Relaxed crystal structures

Cs2ReCl4F2 (C2/m), relaxed in r2SCAN+rVV10:
{"group": "C2/m", "cell": {"a": 11.75, "b": 6.96, "c": 5.821, "beta": 100.96}, "sites": [["Cs", "4i", 0.3289, 0, 0.6677], ["Re", "2a", 0, 0, 0], ["Cl", "8j", 0.0903, 0.2404, 0.8101], ["F", "4i", 0.1347, 0, 0.2564]]}

Cs2ReF6 (P-3m1), relaxed in r2SCAN+rVV10:
{"group": "P-3m1", "cell": {"a": 6.241, "c": 4.855}, "sites": [["Cs", "2d", "1/3", "2/3", 0.7059], ["Re", "1a", 0, 0, 0], ["F", "6i", 0.1524, 0.8476, 0.2199]]}

CsReF6 (P-1), relaxed in r2SCAN+rVV10:
{"group": "P-1", "cell": {"a": 5.045, "b": 5.057, "c": 5.402, "alpha": 96.16, "beta": 94.74, "gamma": 98.49}, "sites": [["Cs", "1a", 0, 0, 0], ["Re", "1h", 0.5, 0.5, 0.5], ["F", "2i", 0.1926, 0.5851, 0.3264], ["F", "2i", 0.299, 0.1745, 0.5588], ["F", "2i", 0.4179, 0.6823, 0.8103]]}

CsReF4 (I4/mcm), relaxed in r2SCAN+rVV10:
{"group": "I4/mcm", "cell": {"a": 5.992, "c": 13.233}, "sites": [["Cs", "4a", 0, 0, 0.25], ["Re", "4d", 0, 0.5, 0], ["F", "16l", 0.1691, 0.6691, 0.1009]]}

CsReCl4 (I4/mcm), relaxed in r2SCAN+rVV10:
{"group": "I4/mcm", "cell": {"a": 7.223, "c": 15.075}, "sites": [["Cs", "4a", 0, 0, 0.25], ["Re", "4d", 0, 0.5, 0], ["Cl", "16l", 0.1644, 0.6644, 0.1076]]}

CsReCl4 (C2/c), relaxed in r2SCAN+rVV10:
{"group": "C2/c", "cell": {"a": 14.965, "b": 6.135, "c": 7.632, "beta": 104.22}, "sites": [["Cs", "4e", 0, 0.1349, 0.25], ["Re", "4c", 0.25, 0.25, 0], ["Cl", "8f", 0.4014, 0.118, 0.0671], ["Cl", "8f", 0.3002, 0.5623, 0.8732]]}

CsReBr4 (C2/c), relaxed in r2SCAN+rVV10:
{"group": "C2/c", "cell": {"a": 15.667, "b": 6.445, "c": 7.949, "beta": 104.06}, "sites": [["Cs", "4e", 0, 0.1262, 0.25], ["Re", "4c", 0.25, 0.25, 0], ["Br", "8f", 0.4028, 0.1114, 0.064], ["Br", "8f", 0.3018, 0.5663, 0.8716]]}

CsReBr2Cl2 (C2/c), relaxed in r2SCAN+rVV10:
{"group": "C2/c", "cell": {"a": 15.604, "b": 6.294, "c": 7.646, "beta": 103.25}, "sites": [["Cs", "4e", 0, 0.1117, 0.25], ["Re", "4c", 0.25, 0.25, 0], ["Br", "8f", 0.4013, 0.1008, 0.0644], ["Cl", "8f", 0.3022, 0.5521, 0.8757]]}

CsReI2Cl2 (C2/c), relaxed in r2SCAN:
{"group": "C2/c", "cell": {"a": 16.608, "b": 6.776, "c": 8.308, "beta": 99.4}, "sites": [["Cs", "4e", 0, 0.1063, 0.25], ["Re", "4c", 0.25, 0.25, 0], ["I", "8f", 0.4011, 0.1011, 0.0759], ["Cl", "8f", 0.3035, 0.5175, 0.8718]]}
